Relaxed structures: PbPd on amorphous Al2O3

The learned potential PET-MAD made the oxide and the electrode by melting and quenching. DFT then relaxed the atoms toward forces of 0.1 eV/Å.

A periodic stack of oxide and electrode (Al58O87Pb27Pd27), relaxed in r2SCAN:
199
Lattice="10.5 0 0 0 10.5 0 0 0 28.5391" pbc="T T T"
O 9.42 3.068 0.085
O 1.339 7.379 0.233
Al 2.085 3.711 0.323
O 6.939 7.37 0.3
O 9.355 9.003 0.271
Al 8.969 0.309 0.41
O 4.898 0.378 0.368
O 9.563 6.493 0.437
Al 5.213 2.014 0.648
O 3.881 3.221 0.554
O 0.699 4.662 1.014
Al 5.643 6.426 1.01
O 2.316 10.121 0.979
Al 7.976 8.424 1.202
O 1.494 2.174 1.315
O 4.033 7.044 1.342
O 7.497 10.053 1.445
Al 0.492 6.326 1.604
Al 9.715 2.993 1.844
O 9.113 1.298 1.917
O 6.37 2.11 1.974
O 8.38 4.129 2.39
O 6.323 5.676 2.404
Al 7.453 0.771 2.705
Al 2.558 10.175 2.696
O 1.68 6.91 2.809
O 7.92 7.69 2.807
Al 8.22 5.844 2.991
Al 3.371 7.183 2.956
Al 1.542 1.975 3.103
Al 6.983 3.295 3.131
O 9.958 6.206 3.204
O 3.246 1.2 3.315
O 0.252 3.184 3.293
O 0.964 0.226 3.389
O 3.319 8.841 3.61
O 3.893 5.85 3.956
O 6.602 10.128 3.98
O 7.747 1.978 4.082
O 5.651 3.831 4.141
Al 5.715 5.632 4.091
Al 7.138 8.433 4.193
Al 0.69 6.84 4.305
O 7.58 5.431 4.616
O 5.811 7.358 4.677
Al 0.589 3.757 4.933
O 1.943 2.631 4.955
Al 0.659 10.182 5.041
Al 3.185 1.431 5.099
O 1.018 8.406 5.094
O 1.364 5.393 5.194
Al 5.896 0.222 5.55
Al 3.013 8.889 5.454
Al 3.15 5.586 5.597
O 8.182 8.499 5.586
O 2.312 0.007 5.731
O 4.83 1.664 5.682
Al 8.386 1.996 5.736
O 9.769 0.472 5.774
Al 5.466 3.348 5.841
O 9.566 3.439 5.759
O 4.765 9.437 6.013
Al 8.277 4.685 6.09
O 3.437 7.285 6.151
O 4.291 4.521 6.312
O 7.15 3.326 6.405
Al 5.191 7.731 6.362
O 7.352 0.625 6.473
Al 8.627 9.899 6.631
O 8.878 5.942 7.057
Al 8.086 7.461 7.187
O 6.382 7.29 7.456
O 8.844 8.854 7.963
Pb 2.206 5.639 9.331
Pb 9.737 4.672 9.588
Pb 9.848 1.397 9.828
Pb 1.829 8.921 10.036
Pd 4.136 7.328 10.262
Pb 8.081 8.365 10.407
Pb 6.12 5.489 10.5
Pb 5.284 2.412 10.848
Pb 4.974 9.84 10.807
Pd 0.02 6.995 10.865
Pd 7.534 0.632 11.167
Pd 7.879 3.462 11.327
Pd 10.156 9.756 11.556
Pb 1.468 3.078 11.68
Pd 3.606 5.014 11.714
Pd 2.538 0.514 11.879
Pd 8.272 6.074 12.126
Pd 5.921 7.59 12.507
Pd 9.65 1.779 12.695
Pd 3.221 8.414 12.779
Pb 1.523 6.237 13.005
Pd 3.87 2.642 13.164
Pd 5.97 4.747 13.336
Pd 6.587 1.923 13.498
Pd 9.914 7.88 13.543
Pb 7.695 9.539 13.473
Pb 8.702 3.982 14.046
Pb 0.817 10.45 14.029
Pb 4.489 0.07 14.058
Pd 1.74 3.84 14.368
Pd 7.689 6.461 14.745
Pb 4.488 6.819 14.742
Pd 1.807 8.183 15.319
Pd 10.284 2.173 15.425
Pd -0.001 5.85 15.367
Pb 4.698 3.553 15.618
Pd 6.536 8.767 16.069
Pb 7.266 1.062 16.191
Pb 9.345 8.233 16.244
Pd 2.659 5.361 16.545
Pd 2.291 2.337 16.694
Pb 3.257 10.184 16.868
Pd 0.547 10.406 17.027
Pb 6.483 6.033 17.169
Pb 0.259 4.16 17.439
Pd 4.241 7.587 17.406
Pd 4.889 1.71 17.711
Pd 9.242 1.92 18.014
Pb 1.551 7.488 18.091
Pb 5.774 9.573 18.687
Pb 8.909 9.877 18.837
Pb 6.956 3.138 18.904
Pb 3.557 3.977 18.859
Pb 1.231 1.603 19.253
O 2.863 6.661 21.088
O 10.473 8.089 21.152
O 6.52 2.378 21.252
O 5.674 5.089 21.448
O 8.621 5.057 21.463
O 7.495 7.658 21.711
Al 7.199 5.954 21.808
Al 1.452 7.418 21.753
Al 4.22 6.035 21.933
Al 9.099 8.551 22.065
O 8.084 10.024 22.1
Al 7.242 1.056 22.157
Al 6.42 3.594 22.56
Al 9.873 5.015 22.584
Al 6.421 8.864 22.602
O 0.843 5.912 22.725
O 4.878 7.622 22.744
O 5.757 0.074 22.812
O 2.018 8.445 23.128
O 7.793 2.289 23.336
O 3.532 5.064 23.354
O 6.884 5.336 23.543
O 5.266 2.87 23.779
O 9.675 8.192 23.774
Al 4.978 1.03 24.034
O 9.817 4.133 23.999
Al 3.528 7.892 24.021
Al 1.918 5.487 24.084
O 7.032 8.34 24.179
Al 3.619 3.477 24.414
O 3.313 1.528 24.453
Al 8.833 2.881 24.6
Al 6.424 6.702 24.575
Al 0.795 8.288 24.621
O 1.936 3.903 24.849
O 2.097 6.991 25.003
O 3.866 9.432 24.996
Al 8.567 8.292 25.223
O 1.004 10.057 25.178
O 4.823 7.045 25.255
Al 2.638 0.189 25.4
O 10.15 2.042 25.516
O 5.896 1.066 25.564
O 8.584 10.077 25.701
Al 5.943 2.809 25.871
O 7.657 3.158 25.887
O 7.621 6.809 25.946
O 4.476 3.792 25.973
Al 10.146 0.353 26.079
Al 0.744 3.43 26.073
O 10.176 8.012 26.216
Al 4.834 8.489 26.235
Al 7.069 0.103 26.523
O 0.025 4.847 26.701
O 6.236 9.169 26.857
O 2.724 0.381 27.137
O 1.645 2.72 27.434
Al 7.149 6.21 27.493
O 3.716 8.317 27.6
Al 7.857 2.98 27.717
Al 4.444 4.253 27.697
O 10.481 0.483 27.826
O 7.855 1.114 27.75
O 5.979 2.919 27.775
O 7.957 4.783 27.924
Al 10.327 7.806 27.946
O 2.911 5.19 28.009
O 5.471 5.671 27.952
Al 9.746 4.814 28.219
Al 3.616 9.946 28.346
Al 1.539 1.118 28.36
Al 2.96 6.901 28.362

A periodic stack of oxide and electrode (Al58O87Pb27Pd27), relaxed in r2SCAN:
199
Lattice="10.5 0 0 0 10.5 0 0 0 28.3248" pbc="T T T"
O 9.832 1.036 0.148
O 2.242 1.784 0.416
O 7.047 2.538 0.41
O 6.734 7.603 0.671
Al 2.058 7.988 0.884
O 2.079 9.813 0.863
Al 8.167 1.264 0.96
O 4.001 8.04 1.104
Al 0.205 9.98 1.1
O 5.019 3.712 1.202
Al 6.844 4.218 1.276
O 0.188 3.201 1.36
Al 1.304 4.688 1.422
O 2.123 6.385 1.676
Al 2.309 0.814 1.847
O 0.391 8.295 1.813
O 10.25 5.411 2.125
O 6.531 5.63 2.447
Al 7.077 7.288 2.415
O 8.542 0.696 2.532
O 0.731 0.513 2.597
Al 4.047 3.369 2.635
O 7.864 3.661 2.607
Al 9.599 3.826 2.595
O 2.533 4.26 2.803
Al 10.348 6.999 2.847
Al 4.362 8.261 2.807
O 3.585 1.61 2.893
O 6.065 8.531 3.211
Al 2.535 5.964 3.322
O 8.639 7.386 3.253
Al 9.857 1.017 3.611
O 3.521 9.514 3.736
O 3.992 6.809 3.775
O 9.948 2.778 3.99
O 5.058 3.824 4.025
Al 6.915 4.584 4.017
O 1.087 6.572 4.107
Al 4.073 0.64 4.282
O 8.84 5.164 4.706
O 5.8 0.507 4.767
Al 6.276 9.276 4.875
O 6.614 6.197 4.997
Al 8.321 6.88 5.031
O 9.712 0.214 5.18
O 7.341 3.23 5.244
Al 9.105 3.567 5.365
Al 4.951 6.659 5.352
O 7.74 8.651 5.526
Al 4.175 3.84 5.615
Al 3.228 9.06 5.606
O 2.612 3.021 5.663
O 4.919 8.42 5.727
O 3.221 0.334 5.831
Al 6.475 1.839 5.918
Al 0.935 6.709 5.908
O 9.824 7.49 5.885
Al 9.353 9.183 6.109
O 4.142 5.434 6.189
O 2.067 8.002 6.181
O 4.907 2.447 6.49
O 10.031 2.731 6.644
O 0.903 5.138 6.607
Al 1.244 3.467 6.819
O 7.641 1.125 6.92
Al 9.366 1.068 6.852
Al 3.251 1.742 6.972
O 9.78 10.023 7.585
O 1.998 2.39 7.993
Pb 4.58 0.125 9.168
Pb 1.337 9.496 9.18
Pb 3.036 6.68 9.343
Pb 6.986 2.67 9.794
Pd 5.432 8.049 9.761
Pb 10.205 6.816 9.876
Pb 7.855 9.24 10.058
Pb 3.996 3.656 10.162
Pb 10.325 1.892 10.48
Pb 6.941 5.859 10.722
Pd 1.72 4.822 11.247
Pd 9.42 4.47 11.259
Pd 2.083 0.495 11.456
Pd 10.147 9.615 11.541
Pd 4.859 1.334 11.688
Pd 7.768 0.949 11.778
Pd 1.646 7.617 11.813
Pd 4.151 6.041 11.904
Pb 4.079 9.17 11.882
Pd 5.978 3.75 12.349
Pd 8.964 7.275 12.417
Pd 6.19 7.707 12.678
Pb 2.409 2.734 13.033
Pd 10.418 1.164 13.375
Pb 8.403 3.101 13.428
Pb 0.379 5.627 13.468
Pb 8.057 9.53 13.763
Pb 1.249 9.26 13.998
Pd 7.487 5.656 14.066
Pd 3.604 7.7 14.212
Pd 4.658 2.339 14.488
Pb 4.799 5.225 14.466
Pb 4.648 10.139 15.272
Pd 9.174 7.464 15.367
Pd 6.345 7.862 15.407
Pd 8.256 1.334 15.51
Pd 2.501 4.239 15.723
Pd 9.569 4.572 15.675
Pd 1.335 6.842 15.708
Pd 6.728 3.639 15.807
Pb 0.526 2.196 15.914
Pd 10.134 10.006 16.031
Pd 3.037 1.575 16.599
Pd 2.297 9.285 16.68
Pb 3.986 7.075 17.037
Pd 5.942 1.298 17.064
Pb 7.623 6.003 17.193
Pb 7.551 9.535 17.36
Pb 4.582 3.684 17.649
Pb 0.765 4.987 17.839
Pb 8.445 2.754 17.952
Pb 10.435 8.019 18.017
Pb 0.949 0.521 18.604
Pb 4.04 10.392 18.603
O 4.574 1.913 21.311
Al 3.249 0.623 21.35
O 7.692 8.563 21.393
O 7.503 1.038 21.498
O 2.104 9.854 21.591
O 9.958 3.442 21.702
O 9.906 0.682 21.835
O 4.63 4.558 21.788
O 2.207 2.115 21.851
Al 8.883 2.128 22.009
Al 8.517 9.957 22.014
Al 5.849 1.027 22.116
O 4.709 10.128 22.127
Al 3.663 3.195 22.184
Al 0.663 10.107 22.43
Al 0.985 3.25 22.479
O 5.464 7.299 22.532
Al 7.298 7.302 22.46
O 2.186 4.499 22.832
O 7.239 5.45 22.778
Al 5.429 5.559 22.843
O 9.99 8.848 22.771
Al 4.587 8.714 23.117
O 8.319 2.681 23.668
O 6.043 1.563 23.767
O 8.144 10.233 23.773
Al 8.143 4.444 23.968
O 3.89 3.021 24.054
O 7.888 7.577 24.105
O 1.019 0.062 24.172
O 0.623 2.842 24.237
O 3.166 8.662 24.241
Al 3.154 4.601 24.283
Al 9.185 8.807 24.366
O 4.707 5.506 24.524
Al 7.659 1.218 24.642
O 5.536 9.063 24.605
O 9.557 5.045 24.866
Al 1.667 9.157 25.016
Al 5.019 2.1 25.126
Al 0.371 1.369 25.15
O 0.193 8.247 25.321
Al 0.469 4.169 25.381
Al 6.848 8.229 25.373
O 7.23 4.563 25.541
O 2.035 5.037 25.601
Al 4.115 9.537 25.627
O 3.957 0.821 25.725
O 9.252 0.967 25.741
O 6.534 1.238 26.093
Al 5.572 5.193 26.097
O 8.225 9.027 26.11
O 5.019 3.476 26.546
O 6.431 6.896 26.514
O 2.5 9.601 26.52
O 1.346 1.666 26.561
Al 8.721 4.755 26.607
O 10.109 3.652 26.898
Al 0.014 7.724 26.995
O 5.185 9.116 27.086
Al 8.962 10.35 27.137
Al 2.827 0.826 27.232
Al 2.53 5.66 27.237
O 9.264 6.495 27.171
O 4.262 6.12 27.301
Al 6.006 0.175 27.402
O 1.601 7.178 27.601
Al 7.663 6.752 27.801
O 10.121 9.185 27.877
Al 5.082 7.598 28.04
Al 0.653 2.54 28.067
Al 5.344 2.679 28.108
O 7.529 5.02 28.133
O 4.662 1.062 28.16
O 1.882 4.353 28.151
O 7.52 10.457 28.254

A periodic stack of oxide and electrode (Al58O87Pb27Pd27), relaxed in r2SCAN:
199
Lattice="10.5 0 0 0 10.5 0 0 0 28.5859" pbc="T T T"
O 8.695 8.223 0.035
O 0.973 0.472 0.199
O 6.446 10.348 0.231
O 8.622 1.692 0.394
O 6.106 7.22 0.378
Al 6.83 5.655 0.573
Al 7.004 8.681 0.613
Al 9.77 6.96 0.703
Al 10.15 1.206 1.061
Al 2.474 1.174 1.21
Al 3.742 5.779 1.178
O 5.312 4.795 1.26
Al 2.276 8.472 1.415
O 8.388 6.106 1.536
Al 7.453 0.703 1.632
O 0.769 7.398 1.685
O 3.492 2.514 1.91
O 6.355 1.958 2.103
O 3.552 7.38 2.127
O 0.949 1.867 2.231
Al 5.186 3.192 2.239
O 2.455 4.975 2.194
O 2.603 10.099 2.157
O 7.245 9.383 2.271
O 9.225 0.56 2.463
Al 1.295 6.11 2.936
Al 8.521 5.724 3.228
Al 2.751 3.389 3.296
O 10.266 5.325 3.399
Al 10.457 1.135 3.565
O 4.461 3.917 3.741
O 7.568 4.386 3.756
Al 7.135 8.697 3.856
Al 2.614 10.499 3.892
Al 3.868 7.515 3.967
O 8.353 7.325 4.064
O 1.965 7.128 4.226
O 5.73 7.663 4.171
O 2.971 1.673 4.332
O 0.889 10.35 4.412
O 9.962 2.449 4.562
O 1.706 4.156 4.578
O 3.618 9.234 4.576
Al 10.423 4.173 4.818
O 7.145 9.963 5.162
O 4.121 6.262 5.32
Al 4.665 4.553 5.351
O 5.678 2.175 5.529
Al 7.584 4.103 5.48
O 9.094 5.184 5.725
Al 8.866 6.976 5.741
Al 3.99 1.884 5.807
Al 5.754 6.91 5.864
O 6.213 5.104 6.04
Al 1.495 7.21 5.955
O 10.306 7.947 5.962
Al 0.485 9.638 6.047
Al 6.936 1.165 6.142
O 8.105 2.551 6.313
Al 9.833 2.064 6.358
O 3.58 3.555 6.387
Al 1.949 4.211 6.411
Al 3.676 9.381 6.389
O 7.409 7.542 6.566
O 2.01 8.8 6.614
O 10.099 0.42 6.735
O 0.44 3.368 6.664
O 3.662 0.527 6.788
O 5.098 8.404 6.789
Al 6.725 9.191 6.79
O 1.646 5.815 6.882
O 6.859 0.193 7.584
Pb 3.718 3.939 9.819
Pb 0.023 4.15 9.86
Pb 3.236 0.814 9.966
Pb 0.368 7.291 10.062
Pb 9.458 0.606 10.321
Pb 6.876 9.279 10.504
Pb 7.351 5.561 10.928
Pb 6.25 2.433 11.078
Pd 1.169 2.057 11.241
Pb 3.944 8.249 11.174
Pd 1.313 9.671 11.302
Pd 2.02 5.178 11.575
Pd 8.787 3.016 11.972
Pd 9.194 8.546 12.104
Pd 9.76 5.732 12.247
Pd 5.041 0.261 12.289
Pd 3.58 2.916 12.431
Pd 6.542 7.622 12.773
Pd 10.021 0.64 12.987
Pb 4.495 5.553 12.998
Pb 1.222 7.618 13.19
Pb 0.529 3.573 13.466
Pb 2.518 0.564 13.604
Pd 7.067 4.607 13.639
Pb 7.46 10.261 13.621
Pd 3.834 8.47 13.952
Pb 5.553 2.428 14.48
Pb 8.694 6.641 14.611
Pd 8.605 2.524 14.729
Pd 2.606 3.168 15.161
Pd 5.8 6.745 15.288
Pb 10.249 0.398 15.678
Pb 2.451 5.918 15.735
Pd 7.776 8.748 16.006
Pd 10.456 4.331 16.069
Pd 2.365 9.831 16.099
Pb 5.092 9.352 16.203
Pd 6.976 0.837 16.346
Pd 4.804 4.455 16.368
Pd 7.693 4.547 16.402
Pd 4.217 1.64 16.851
Pd 9.232 6.863 17.423
Pd 9.107 2.262 17.494
Pd 3.526 7.593 17.613
Pb 1.859 2.939 17.8
Pb 6.39 6.523 17.993
Pd 0.653 0.489 18.244
Pb 6.352 2.836 18.211
Pd 1.227 5.703 18.198
Pb 8.51 9.758 18.41
Pb 0.836 8.291 18.529
Pb 9.315 4.561 18.909
Pb 3.305 10.239 18.88
Pb 3.749 5.161 19.211
O 10.422 8.708 21.306
Al 8.757 9.589 21.268
O 2.596 9.464 21.512
O 9.763 0.535 21.623
O 7.161 2.991 21.748
O 3.283 6.297 21.664
O 7.374 0.202 21.789
O 4.878 1.103 21.82
Al 8.434 1.71 21.829
O 1.569 1.533 21.905
O 6.843 5.616 21.885
O 5.313 8.47 21.871
Al 0.948 10.152 21.917
Al 3.478 8.028 22.034
O 9.688 5.694 22.077
O 3.815 3.345 22.154
O 8.163 8.131 22.207
Al 3.245 1.571 22.317
Al 5.532 2.753 22.289
O 9.459 3.086 22.323
Al 8.225 4.586 22.307
Al 6.604 7.25 22.341
Al 9.838 7.403 22.303
Al 5.786 10.157 22.351
Al 3.022 4.901 22.697
Al 0.608 2.761 22.792
O 1.33 4.393 23.084
O 0.97 9.808 23.681
O 0.294 7.179 23.821
O 3.229 7.832 23.799
Al 10.391 5.403 23.873
O 3.209 1.071 24.015
O 5.635 2.618 24.059
O 8.484 5.032 24.101
O 6.2 7.135 24.105
O 5.624 10.199 24.095
O 3.945 5.151 24.244
O 0.583 2.117 24.427
Al 1.597 8.243 24.631
Al 4.469 6.831 24.658
Al 1.66 0.54 24.777
Al 4.774 1.197 24.905
Al 7.314 6.003 25.048
Al 4.987 3.928 25.128
O 0.223 4.867 25.615
Al 5.77 9.25 25.65
O 6.046 5.095 25.773
O 2.211 9.538 25.792
O 4.061 2.675 25.935
Al 0.444 2.982 26.005
O 1.989 6.926 26.008
O 4.619 7.873 26.123
O 8.531 6.589 26.23
O 7.333 9.013 26.248
O 5.001 0.184 26.374
O 1.477 1.31 26.468
O 10.313 9.144 26.704
O 9.36 3.192 26.803
Al 8.795 8.341 26.796
Al 9.26 5.07 26.931
Al 2.843 2.308 27.091
Al 1.515 5.53 27.055
Al 3.148 7.698 27.115
O 1.78 3.723 27.155
Al 1.245 9.961 27.276
O 6.34 2.329 27.513
Al 7.921 2.851 27.83
Al 5.401 0.951 27.901
O 10.477 5.871 28.04
O 7.827 4.639 28.084
O 3.032 6.146 28.153
O 3.595 1.294 28.333
O 2.4 8.808 28.282

A periodic stack of oxide and electrode (Al58O87Pb27Pd27), relaxed in r2SCAN:
199
Lattice="10.5 0 0 0 10.5 0 0 0 28.0493" pbc="T T T"
O 8.397 0.13 0.238
O 8.206 2.732 0.459
Al 5.042 4.917 0.491
Al 7.792 6.815 0.635
O 5.475 3.153 0.731
O 6.027 6.308 0.759
O 3.317 5.071 0.978
O 4.728 0.489 1.096
O 3.881 8.28 1.087
O 0.792 6.165 1.311
Al 2.236 7.389 1.25
Al 3.067 9.955 1.291
Al 0.894 1.88 1.388
O 7.137 8.32 1.63
Al 7.042 2.958 1.704
Al 8.65 0.46 1.907
O 1.714 3.296 1.905
Al 5.435 7.805 1.938
O 2.298 0.922 1.99
O 1.602 8.933 2.011
O 8.54 6.454 2.301
O 10.01 1.526 2.432
O 7.12 1.254 2.495
Al 2.273 4.893 2.514
O 9.36 9.505 2.593
Al 5.509 0.525 2.696
Al 10.207 6.057 2.733
O 6.847 4.223 2.839
O 2.705 6.632 2.871
Al 8.328 8.141 2.959
Al 2.866 2.281 3.129
O 5.343 9.334 3.107
O 5.341 6.776 3.471
Al 0.529 8.999 3.477
O 3.437 3.962 3.563
O 4.446 1.522 3.696
O 0.707 4.967 3.681
Al 6.556 5.523 3.94
O 10.045 7.492 3.865
Al 10.472 1.428 4.126
O 1.627 1.951 4.378
Al 3.425 7.127 4.397
O 7.605 8.193 4.617
Al 5.949 8.916 4.737
O 0.116 10.258 4.681
O 1.95 8.326 4.875
O 9.128 2.024 5.084
Al 4.009 4.337 5.2
O 7.981 5.634 5.155
O 6.179 0.126 5.268
O 5.662 4.868 5.39
Al 1.138 5.013 5.404
O 2.861 5.696 5.449
Al 4.831 1.487 5.5
Al 9.045 7.109 5.461
O 4.425 8.289 5.452
Al 7.582 1.195 5.784
O 6.398 2.481 5.905
O 3.356 0.474 6.089
Al 2.09 1.946 6.138
O 3.684 2.855 6.059
Al 7.19 4.149 6.137
O 0.142 6.244 6.129
Al 3.078 9.256 6.136
O 0.967 3.532 6.32
Al 0.959 7.772 6.422
Al 10.009 10.26 6.415
O 9.834 8.493 6.468
Al 9.92 2.662 6.707
O 0.566 1.169 6.869
O 8.5 0.382 6.973
O 8.546 3.642 7.101
O 2.079 8.62 7.406
Pb 5.829 9.102 8.661
Pb 5.943 3.566 9.345
Pb 7.855 6.261 9.411
Pb 4.273 6.394 9.671
Pb 2.721 2.731 9.922
Pb 9.82 3.051 9.982
Pb 7.886 0.267 10.113
Pb 3.111 9.732 10.096
Pb 0.927 6.399 10.507
Pd 5.282 1.002 10.736
Pd 6.205 8.238 11.245
Pd 6.263 5.366 11.536
Pd 7.571 2.788 11.562
Pd 9.935 0.878 11.83
Pd 3.087 4.965 11.752
Pd 9.15 5.132 11.784
Pd 1.064 9.186 11.806
Pb 8.909 8.029 11.962
Pd 3.471 7.725 12.079
Pd 0.952 3.267 12.171
Pd 2.721 1.117 12.258
Pb 4.814 3.046 12.584
Pb 4.731 9.944 13.155
Pb 1.538 6.454 13.735
Pb 7.937 1.178 13.869
Pd 7.076 4.155 13.929
Pb 5.37 6.56 13.882
Pd 7.094 8.966 13.957
Pd 9.876 9.501 14.02
Pb 0.923 1.256 14.314
Pd 8.513 6.572 14.339
Pd 2.718 3.641 14.393
Pb 9.798 4.06 14.367
Pd 2.233 9.101 14.388
Pd 3.625 0.941 15.266
Pd 4.681 8.533 15.841
Pb 5.243 3.144 15.918
Pd 6.238 0.345 15.995
Pd 10.403 7.792 15.993
Pd 3.754 5.66 16.149
Pd 1.075 5.215 16.199
Pd 6.559 5.579 16.249
Pd 9.053 0.122 16.428
Pd 7.874 2.799 16.375
Pb 7.586 8.256 16.612
Pd 1.333 0.048 16.724
Pb 2.292 7.877 17.2
Pb 2.519 3.075 17.338
Pb 9.068 5.35 17.334
Pb 4.025 0.06 17.922
Pb 10.175 2.22 17.949
Pb 5.166 6.932 18.248
Pb 7.262 0.992 18.52
Pb 10.138 9.224 18.575
O 9.729 5.925 20.412
O 0.27 0.483 20.996
O 3.154 0.333 21.262
Al 10.444 7.23 21.325
O 1.495 8.213 21.45
Al 9.264 4.703 21.536
Al 1.601 10.035 21.507
O 8.062 1.711 21.592
Al 9.754 1.573 21.831
O 10.399 3.314 21.782
O 7.553 4.39 21.816
O 5.175 2.841 21.953
Al 3.768 1.71 22.065
O 9.316 8.152 22.238
Al 6.924 2.792 22.263
O 1.062 5.894 22.329
O 6.514 7.235 22.337
O 2.805 3.214 22.391
Al 1.306 4.085 22.563
Al 2.358 7.15 22.729
O 3.667 5.822 22.782
O 3.82 8.264 22.924
Al 4.345 4.167 22.961
Al 7.797 8.368 23.022
Al 7.44 5.81 23.105
O 9.209 5.479 23.211
Al 5.017 6.949 23.306
O 1.733 10.212 23.332
O 4.258 0.876 23.644
O 9.723 1.057 23.618
O 5.894 5.064 23.606
Al 3.445 9.803 23.648
O 7.276 9.881 23.593
O 6.844 2.133 24.028
Al 8.027 0.776 24.198
Al 0.156 5.985 24.179
O 0.95 4.322 24.266
O 7.742 7.225 24.427
O 1.437 7.325 24.395
Al 0.632 0.447 24.469
Al 5.206 1.9 24.741
O 4.468 3.492 24.671
O 5.134 6.836 25.146
O 3.379 9.206 25.335
O 1.287 1.848 25.4
Al 5.341 5.008 25.405
Al 0.544 3.45 25.711
O 10.005 5.881 25.829
Al 1.789 8.377 25.84
Al 6.741 7.333 25.87
O 0.85 9.921 25.906
O 8.29 0.545 25.961
O 9.335 3.215 26.172
O 6.97 5.304 26.175
O 5.035 1.123 26.365
Al 8.641 4.866 26.497
O 6.02 9.112 26.515
Al 4.445 9.873 26.56
Al 1.685 0.882 26.878
O 4.378 4.714 26.889
Al 7.683 9.645 27.032
O 1.224 4.452 27.059
O 7.97 7.863 27.16
Al 8.951 1.7 27.305
O 1.586 7.398 27.355
Al 0.318 6.025 27.522
O 2.931 2.344 27.564
Al 2.828 4.112 27.589
O 2.916 10.236 27.556
O 0.286 1.456 27.849
Al 4.575 1.822 27.976
O 9.055 5.625 28.041
